Relaxed surfaces of FeV3N4 (P63/mmc)

Miller indices refer to the conventional cell with roughly a = 2.8 Å, c = 20.9 Å. A slab's termination, or an adsorbate's site, needn't be the most stable one. Unless it was free, the lattice is the bulk crystal's, which may come from another functional.

A (11-21) slab (16 Fe, 64 N and 48 V atoms, net moment 41.7 μB), relaxed in r2SCAN with the first 48 atoms held:
128
Lattice="4.751 0 0 2.3755 20.8953 0 0 0 25.4202" pbc="T T F"
N 3.167 14.123 10.701
V 4.751 15.424 10.787
N 3.167 16.725 10.873
V 4.751 18.064 10.961
N 3.167 19.289 11.041
Fe 4.751 20.625 11.129
N 3.959 1.066 11.217
V 2.376 2.291 11.298
N 3.959 3.63 11.386
V 2.376 4.931 11.471
N 3.959 6.232 11.557
V 2.376 7.572 11.645
N 3.959 8.797 11.725
Fe 2.376 10.133 11.813
N 5.543 11.468 11.901
V 2.376 12.693 11.982
N 5.543 14.033 12.07
V 2.376 15.334 12.155
N 5.543 16.635 12.241
V 2.376 17.974 12.329
N 5.543 19.199 12.41
Fe 2.376 20.535 12.498
N 1.584 0.976 12.585
V 4.751 2.201 12.666
N 1.584 3.54 12.754
V 4.751 4.841 12.84
N 1.584 6.142 12.925
V 4.751 7.482 13.013
N 1.584 8.707 13.094
Fe 4.751 10.043 13.182
N 3.167 11.378 13.27
V 4.751 12.603 13.35
N 3.167 13.943 13.438
V 4.751 15.244 13.524
N 3.167 16.545 13.61
V 4.751 17.884 13.698
N 3.167 19.109 13.778
Fe 4.751 20.445 13.866
N 3.959 0.886 13.954
V 2.376 2.111 14.035
N 3.959 3.45 14.123
V 2.376 4.751 14.208
N 3.959 6.052 14.294
V 2.376 7.392 14.382
N 3.959 8.617 14.463
Fe 2.376 9.953 14.55
N 5.543 11.288 14.638
V 2.376 12.513 14.719
N 1.54 3.72 7.437
V 4.98 4.907 7.501
N 1.435 6.376 7.578
V 4.871 7.744 7.61
N 1.4 9.037 7.592
N 3.324 11.673 7.773
Fe 4.731 10.346 7.864
V 4.608 12.952 7.959
N 3.269 14.295 8.074
V 4.653 15.594 8.155
N 3.266 16.891 8.247
V 4.606 18.235 8.308
N 3.329 19.527 8.29
N 3.799 1.259 8.445
V 2.442 2.509 8.583
Fe 4.756 20.826 8.559
N 3.903 3.881 8.758
V 2.364 5.099 8.776
N 3.911 6.378 8.808
Fe 2.351 10.295 8.819
V 2.311 7.708 8.888
N 3.89 8.887 8.876
N 5.595 11.691 9.075
V 2.424 12.871 9.221
N 5.574 14.215 9.317
V 2.401 15.513 9.406
N 5.571 16.814 9.492
Fe 2.364 20.745 9.499
V 2.42 18.154 9.575
N 5.591 19.343 9.58
N 1.531 1.237 9.755
V 4.698 2.38 9.902
N 1.579 3.729 10.069
V 4.737 5.016 10.133
N 1.578 6.323 10.219
V 4.728 7.643 10.263
N 1.563 8.862 10.337
Fe 4.758 10.216 10.431
N 3.184 11.57 10.525
V 4.763 12.789 10.603
N 5.55 13.852 14.785
V 2.393 15.157 14.879
N 5.553 16.464 14.956
V 2.393 17.789 15.073
N 5.568 19.013 15.16
N 1.579 0.796 15.318
Fe 2.406 20.353 15.269
V 4.731 2.033 15.386
N 1.56 3.355 15.493
V 4.724 4.665 15.603
N 1.548 5.95 15.673
V 4.699 7.295 15.777
N 1.532 8.475 15.907
Fe 4.75 9.85 16.145
N 3.219 11.248 16.089
V 4.798 12.434 16.103
N 3.203 13.774 16.179
V 4.787 15.071 16.261
N 3.209 16.368 16.354
V 4.811 17.707 16.447
N 3.244 18.886 16.61
V 2.334 1.919 16.726
N 3.933 0.755 16.794
N 3.878 3.23 16.844
V 2.444 4.58 16.845
N 3.839 5.849 16.93
Fe 4.757 20.275 16.885
V 2.5 7.203 17.022
Fe 2.381 9.792 17.125
N 3.795 8.471 17.216
N 5.698 11.071 17.384
V 2.237 12.355 17.367
N 5.648 13.701 17.423
V 2.288 14.993 17.515
N 5.65 16.292 17.596
V 2.233 17.635 17.723
Fe 2.457 20.242 17.849
N 5.737 18.929 17.939
V 4.843 1.979 17.975
N 1.463 0.8 18.102

A (11-22) slab (16 Fe, 64 N and 48 V atoms, net moment 44 μB), relaxed in r2SCAN:
128
Lattice="4.751 0 0 0 21.0299 0 0 0 25.7784" pbc="T T F"
N 1.489 3.692 7.438
V 0.183 4.888 7.587
N 1.401 6.332 7.762
V 0.078 7.7 7.871
N 0.939 19.378 7.911
N 1.4 8.973 7.954
V 2.328 18.208 7.958
N 3.756 1.16 8.212
N 3.372 11.627 8.249
Fe 2.306 20.84 8.246
Fe 4.73 10.253 8.281
V 2.408 2.406 8.469
V 4.672 12.88 8.532
N 3.345 14.242 8.719
N 3.855 3.77 8.766
V 2.316 4.981 8.872
V 4.733 15.509 8.896
N 3.871 6.252 8.986
N 3.297 16.869 8.991
Fe 4.732 20.734 9.12
V 2.277 7.576 9.155
N 3.872 8.754 9.216
Fe 2.38 10.171 9.207
V 0.083 18.17 9.218
N 3.225 19.347 9.222
N 1.485 1.062 9.54
N 0.889 11.539 9.547
V 4.651 2.194 9.785
V 2.479 12.715 9.764
N 0.886 14.055 9.96
N 1.525 3.534 10.066
V 2.46 15.337 10.127
V 4.686 4.807 10.223
N 0.869 16.639 10.332
N 1.53 6.101 10.393
V 4.689 7.414 10.522
V 2.44 17.949 10.539
N 1.531 8.624 10.676
N 0.837 19.176 10.705
Fe 0.024 9.973 10.849
Fe 2.368 20.511 10.824
N 3.905 0.821 10.978
N 3.228 11.323 10.986
V 0.062 12.538 11.144
V 2.319 2.029 11.169
N 3.227 13.86 11.343
N 3.9 3.342 11.388
V 0.068 15.156 11.514
V 2.316 4.632 11.569
N 3.903 5.926 11.733
N 3.229 16.443 11.697
V 2.329 7.251 11.889
V 0.059 17.772 11.893
N 3.926 8.463 12.044
N 3.205 18.976 12.055
Fe 2.328 9.792 12.212
Fe 4.732 20.318 12.224
N 1.542 0.63 12.35
N 0.832 11.154 12.359
V 4.692 1.837 12.524
V 2.432 12.346 12.503
N 1.524 3.16 12.735
N 0.85 13.679 12.686
V 4.69 4.45 12.921
V 2.436 14.97 12.857
N 0.851 16.26 13.043
N 1.525 5.741 13.093
V 4.694 7.073 13.275
V 2.434 17.583 13.255
N 1.543 8.266 13.42
N 0.834 18.79 13.428
Fe 0.047 9.628 13.566
Fe 2.395 20.132 13.555
N 3.921 0.444 13.723
N 3.2 10.957 13.735
V 2.317 1.648 13.885
V 0.046 12.168 13.89
N 3.223 13.494 14.045
N 3.898 2.976 14.081
V 0.06 14.788 14.209
V 2.308 4.263 14.265
N 3.899 5.56 14.435
N 3.227 16.077 14.391
V 2.314 6.882 14.635
V 0.057 17.391 14.609
N 3.898 8.097 14.793
N 3.221 18.599 14.8
Fe 2.351 9.447 14.929
Fe 0.008 19.939 14.954
N 1.538 0.244 15.074
N 0.845 10.796 15.103
V 4.686 1.471 15.24
V 2.438 12.006 15.256
N 1.506 2.781 15.447
N 0.845 13.319 15.385
V 2.44 14.613 15.555
V 4.667 4.083 15.652
N 0.85 15.886 15.712
N 1.489 5.365 15.819
V 4.647 6.705 16.014
V 2.475 17.226 15.993
N 1.487 7.881 16.231
N 0.89 18.357 16.238
N 3.902 0.072 16.557
V 2.293 1.249 16.56
Fe 4.747 9.249 16.571
N 3.255 10.666 16.562
V 0.098 11.844 16.624
Fe 2.395 19.716 16.659
N 3.829 2.551 16.788
N 3.255 13.168 16.793
V 2.393 3.911 16.882
V 0.059 14.439 16.907
N 3.271 15.65 17.013
N 3.782 5.178 17.059
V 2.455 6.54 17.247
V 4.718 17.014 17.309
N 3.755 7.792 17.529
Fe 2.396 9.167 17.497
Fe 0.07 19.609 17.533
N 3.371 18.26 17.566
V 0.047 1.212 17.82
N 0.976 10.446 17.825
N 1.436 0.042 17.867
V 2.297 11.72 17.907
N 0.975 13.088 18.017
V 2.192 14.532 18.192
N 0.887 15.728 18.341

A (11-23) slab (16 Fe, 64 N and 48 V atoms, net moment 35 μB), relaxed in r2SCAN with the first 51 atoms held:
128
Lattice="4.751 0 0 2.3755 21.2523 0 0 0 26.1516" pbc="T T F"
N 5.543 15.824 10.974
N 3.959 2.507 11.141
Fe 4.751 9.166 11.057
V 2.376 17.141 11.233
N 3.167 10.479 11.317
V 2.376 3.786 11.394
N 5.543 18.346 11.471
N 3.959 5.066 11.646
V 4.751 11.684 11.554
Fe 2.376 19.659 11.73
N 3.167 13 11.814
V 2.376 6.382 11.906
N 3.959 20.972 11.989
N 3.959 7.587 12.144
V 4.751 14.28 12.067
V 4.751 0.925 12.227
N 3.167 15.559 12.319
Fe 2.376 8.9 12.403
N 1.584 2.242 12.487
V 4.751 16.876 12.579
V 4.751 3.521 12.739
N 5.543 10.214 12.662
N 3.167 18.08 12.817
V 2.376 11.418 12.9
N 1.584 4.8 12.992
Fe 4.751 19.394 13.076
N 5.543 12.735 13.16
V 4.751 6.117 13.252
N 6.335 20.707 13.335
V 2.376 14.014 13.412
N 1.584 7.321 13.489
V 2.376 0.659 13.573
Fe 4.751 8.635 13.749
N 5.543 15.293 13.665
N 3.959 1.976 13.833
V 2.376 16.61 13.924
N 3.167 9.948 14.008
V 2.376 3.255 14.085
V 4.751 11.153 14.245
N 5.543 17.815 14.162
N 3.959 4.535 14.337
Fe 2.376 19.128 14.421
N 3.167 12.469 14.505
V 2.376 5.851 14.597
N 3.959 20.441 14.681
N 3.959 7.056 14.835
V 4.751 13.749 14.758
V 4.751 0.394 14.918
N 3.167 15.028 15.01
Fe 2.376 8.369 15.094
N 1.584 1.71 15.178
N 5.575 11.036 7.322
V 2.085 12.174 7.572
N 5.673 13.663 7.892
Fe 4.737 20.297 7.904
N 3.834 0.355 7.971
V 2.276 14.986 8.132
V 2.541 1.64 8.279
Fe 4.842 9.633 8.394
N 5.681 16.278 8.376
N 3.852 2.997 8.553
N 3.184 11.02 8.617
V 2.305 17.626 8.605
N 5.647 18.871 8.709
V 2.483 4.293 8.804
V 4.733 12.191 8.877
Fe 2.351 20.192 8.954
N 3.851 5.589 9.057
N 3.211 13.52 9.132
N 1.491 0.277 9.214
V 2.502 6.935 9.306
N 3.976 8.239 9.434
V 4.786 14.78 9.366
V 4.705 1.454 9.53
Fe 2.357 9.446 9.62
N 3.208 16.077 9.612
N 1.553 2.772 9.771
V 4.793 17.387 9.855
V 4.726 4.055 10.023
N 5.528 10.713 10.018
N 3.185 18.618 10.047
V 2.383 11.945 10.216
N 1.558 5.355 10.28
Fe 4.777 19.915 10.359
V 4.728 6.654 10.535
N 5.543 13.251 10.497
N 3.943 0.007 10.665
V 2.393 14.537 10.731
N 1.539 7.886 10.751
V 2.358 1.2 10.88
V 4.763 16.342 15.281
V 4.736 2.998 15.422
N 5.59 9.653 15.404
N 3.164 17.526 15.487
V 2.4 10.886 15.618
N 1.586 4.285 15.655
V 4.746 5.591 15.935
N 5.569 12.185 15.872
Fe 4.734 18.85 15.936
N 1.599 6.824 16.133
V 2.403 13.484 16.121
N 6.32 20.168 16.134
V 2.335 0.136 16.294
N 5.578 14.757 16.371
N 3.925 1.46 16.538
Fe 4.772 8.092 16.532
V 2.378 16.072 16.612
N 3.155 9.303 16.719
V 2.349 2.753 16.784
V 4.626 10.608 16.851
N 5.587 17.256 16.891
N 3.922 4.017 17.022
N 3.282 11.962 17.099
Fe 2.491 18.583 17.167
V 2.397 5.344 17.275
V 4.65 13.263 17.354
N 3.824 19.914 17.402
N 3.945 6.516 17.535
V 2.491 21.152 17.532
N 3.298 14.563 17.581
N 1.464 1.264 17.768
Fe 2.29 7.903 17.757
V 4.506 16.023 17.897
V 4.86 2.545 18.018
N 3.19 17.137 18.139
N 1.462 3.874 18.261
V 5.046 5.361 18.579
N 1.554 6.501 18.827
